Relaxed structures: R-3m BaTiF6(10-10) on Pnma YF3(101)

1 cell of BaTiF6(10-10) on 1 of YF3(101), with [0001] along [010]; the film is strained by +4.9% and −4.8% in the plane and +0.1% along its normal. The learned potential PET-MAD placed the film on the substrate, for up to three pairs of terminations. DFT then relaxed up to 6 Å on each side of the interface, with the rest of the substrate held and the rest of the film rigid, and the same atoms of each slab alone.

The interface (9 Ba, 126 F, 9 Ti and 24 Y atoms), relaxed in r2SCAN+rVV10:
168
Lattice="6.835 0 0 0 7.7075 0 0 0 56" pbc="T T F"
F 1.708 5.775 6.899
F 1.711 2.042 7.439
F 3.787 0.319 7.662
F 6.468 0.318 7.662
Y 1.709 4.046 8.236
Y 1.708 7.634 8.332
F 3.89 3.416 8.454
F 6.363 3.417 8.454
Y 5.126 1.412 9.008
F 0.333 5.754 9.016
F 3.086 5.755 9.016
Y 5.126 4.994 9.631
F 0.44 1.247 9.849
F 2.978 1.247 9.85
F 5.129 7.212 10.241
F 1.71 3.67 10.425
F 5.128 2.976 10.796
F 1.708 7.031 11.124
F 3.86 5.313 11.462
F 6.392 5.312 11.463
Y 1.708 1.484 11.723
Y 1.708 5.082 12.238
F 3.862 0.91 12.272
F 6.391 0.91 12.272
F 0.431 3.228 12.638
F 2.986 3.228 12.638
Y 5.126 6.762 12.709
Y 5.126 2.603 13.158
F 0.431 6.507 13.482
F 2.986 6.507 13.482
F 5.126 4.795 13.876
F 1.709 1.163 14.027
F 5.126 0.525 14.487
F 1.709 4.601 14.638
F 3.849 2.889 15.032
F 6.404 2.889 15.032
Y 1.709 6.794 15.356
Y 1.709 2.634 15.805
F 3.849 6.168 15.876
F 6.404 6.168 15.876
F 0.431 0.785 16.224
F 2.986 0.785 16.224
Y 5.126 4.319 16.296
Y 5.126 0.159 16.744
F 0.431 4.064 17.068
F 2.986 4.064 17.068
F 5.126 2.352 17.463
F 1.709 6.427 17.614
F 5.126 5.79 18.073
F 1.709 2.158 18.224
F 3.849 0.446 18.619
F 6.404 0.446 18.619
Y 1.709 4.35 18.942
Y 1.709 0.191 19.391
F 3.849 3.725 19.463
F 6.404 3.725 19.463
F 0.431 6.049 19.811
F 2.986 6.049 19.811
Y 5.126 1.875 19.882
Y 5.126 5.423 20.331
F 0.431 1.62 20.654
F 2.986 1.62 20.654
F 5.126 7.616 21.049
F 1.709 3.984 21.2
F 5.126 3.346 21.659
F 1.709 7.422 21.811
F 3.849 5.71 22.205
F 6.404 5.71 22.205
Y 1.709 1.907 22.529
Y 1.707 5.44 22.973
F 3.852 1.302 23.055
F 6.405 1.303 23.074
F 0.437 3.606 23.401
F 2.98 3.608 23.391
Y 5.127 7.148 23.446
Y 5.119 3.012 23.957
F 0.447 6.919 24.197
F 2.973 6.916 24.185
F 5.139 5.195 24.614
F 1.755 1.558 24.888
F 5.09 0.871 25.259
F 1.708 5.029 25.44
F 6.403 3.246 25.802
F 3.799 3.307 25.812
Y 1.725 7.259 26.011
F 3.763 6.516 26.58
F 6.485 6.559 26.595
Y 1.706 3.121 26.745
F 0.463 1.135 27.121
Y 5.122 4.699 27.157
F 2.966 1.08 27.277
Y 5.174 0.489 27.472
F 0.365 4.438 27.841
F 4.992 2.599 28.062
F 3.101 4.287 28.084
F 5.038 6.398 28.688
F 1.489 2.427 29.109
F 6.034 1.123 29.748
F 6.048 3.757 30.129
Ti 0.333 2.382 30.596
Ba 3.753 2.651 30.607
F 1.488 1.043 31.241
F 6.251 6.409 31.226
F 1.445 3.673 31.391
F 3.83 5.12 31.752
F 3.927 7.697 31.834
F 6.123 2.2 32.12
Ti 5.016 6.362 32.564
Ba 1.574 6.349 32.737
F 3.748 2.563 33.3
F 5.994 4.941 33.312
F 6.078 7.573 33.499
F 1.573 1.217 34.073
F 1.552 3.853 34.12
F 3.875 6.331 34.09
Ti 2.664 2.53 34.825
Ba 6.081 2.51 34.798
F 1.487 6.377 35.416
F 3.787 1.237 35.559
F 3.784 3.818 35.555
F 6.106 5.086 36.19
F 6.102 7.669 36.189
F 1.567 2.527 36.33
Ti 0.388 6.379 36.935
Ba 3.804 6.379 36.934
F 6.044 2.523 37.539
F 1.508 5.091 37.682
F 1.506 7.671 37.679
F 3.828 1.233 38.314
F 3.824 3.815 38.313
F 6.123 6.38 38.454
Ba 1.526 2.526 39.058
Ti 4.944 2.526 39.058
F 3.765 6.377 39.663
F 6.065 1.237 39.806
F 6.063 3.818 39.802
F 1.549 5.086 40.438
F 1.546 7.669 40.437
F 3.845 2.527 40.578
Ti 2.666 6.379 41.182
Ba 6.082 6.379 41.181
F 1.487 2.523 41.787
F 3.787 5.091 41.93
F 3.784 7.671 41.926
F 6.106 1.233 42.561
F 6.102 3.815 42.56
F 1.567 6.38 42.701
Ti 0.388 2.525 43.281
Ba 3.791 2.526 43.375
F 1.474 1.217 44.047
F 1.472 3.837 44.042
F 6.04 6.38 44.023
F 3.86 5.059 44.716
F 3.855 7.697 44.714
F 6.108 2.527 44.795
Ba 1.503 6.383 45.439
Ti 4.892 6.38 45.533
F 3.707 2.527 46.081
F 6.03 5.094 46.311
F 6.027 7.672 46.306
F 1.607 1.172 46.89
F 1.601 3.875 46.891
F 3.714 6.383 46.923
Ba 6.091 2.533 47.387
Ti 2.688 2.525 47.699
F 3.874 1.286 48.362
F 3.862 3.776 48.36
F 1.432 2.523 49.05

The strained slab of R-3m BaTiF6(10-10) alone (9 Ba, 54 F and 9 Ti atoms), relaxed in r2SCAN+rVV10:
72
Lattice="6.835 0 0 0 7.7075 0 0 0 33.6" pbc="T T F"
F 1.597 2.526 6.83
F 6.012 1.274 7.541
F 6.012 3.783 7.533
Ti 0.357 2.53 8.191
Ba 3.788 2.53 8.472
F 6.182 6.381 8.942
F 1.449 1.183 8.999
F 1.45 3.88 8.992
F 3.862 5.089 9.559
F 3.862 7.676 9.553
F 6.17 2.535 9.804
Ti 4.999 6.384 10.329
Ba 1.551 6.386 10.443
F 3.776 2.527 11.062
F 6.035 5.068 11.15
F 6.034 7.706 11.144
F 1.58 1.213 11.828
F 1.58 3.844 11.822
F 3.857 6.388 11.843
Ba 6.094 2.532 12.505
Ti 2.666 2.53 12.58
F 1.489 6.382 13.159
F 3.789 1.242 13.302
F 3.786 3.823 13.298
F 6.108 5.092 13.933
F 6.104 7.674 13.932
F 1.569 2.532 14.073
Ti 0.39 6.384 14.678
Ba 3.806 6.384 14.677
F 6.046 2.529 15.283
F 1.51 5.096 15.426
F 1.508 7.676 15.422
F 3.83 1.238 16.057
F 3.826 3.82 16.056
F 6.126 6.385 16.197
Ba 1.528 2.531 16.801
Ti 4.946 2.531 16.802
F 3.768 6.382 17.407
F 6.067 1.242 17.549
F 6.065 3.823 17.546
F 1.551 5.092 18.181
F 1.548 7.674 18.18
F 3.847 2.532 18.321
Ti 2.668 6.384 18.925
Ba 6.085 6.384 18.925
F 1.489 2.529 19.53
F 3.789 5.096 19.673
F 3.786 7.676 19.669
F 6.108 1.238 20.305
F 6.104 3.82 20.304
F 1.569 6.385 20.445
Ti 0.39 2.53 21.024
Ba 3.793 2.531 21.118
F 1.476 1.222 21.79
F 1.474 3.842 21.785
F 6.042 6.385 21.766
F 6.11 2.532 22.538
F 3.862 5.065 22.46
F 3.857 7.702 22.457
Ba 1.505 6.388 23.182
Ti 4.894 6.386 23.277
F 3.709 2.532 23.824
F 6.029 7.677 24.049
F 6.032 5.099 24.054
F 1.609 1.177 24.633
F 1.604 3.88 24.634
F 3.716 6.388 24.666
Ba 6.094 2.538 25.131
Ti 2.69 2.53 25.442
F 3.876 1.291 26.105
F 3.864 3.781 26.103
F 1.434 2.529 26.793
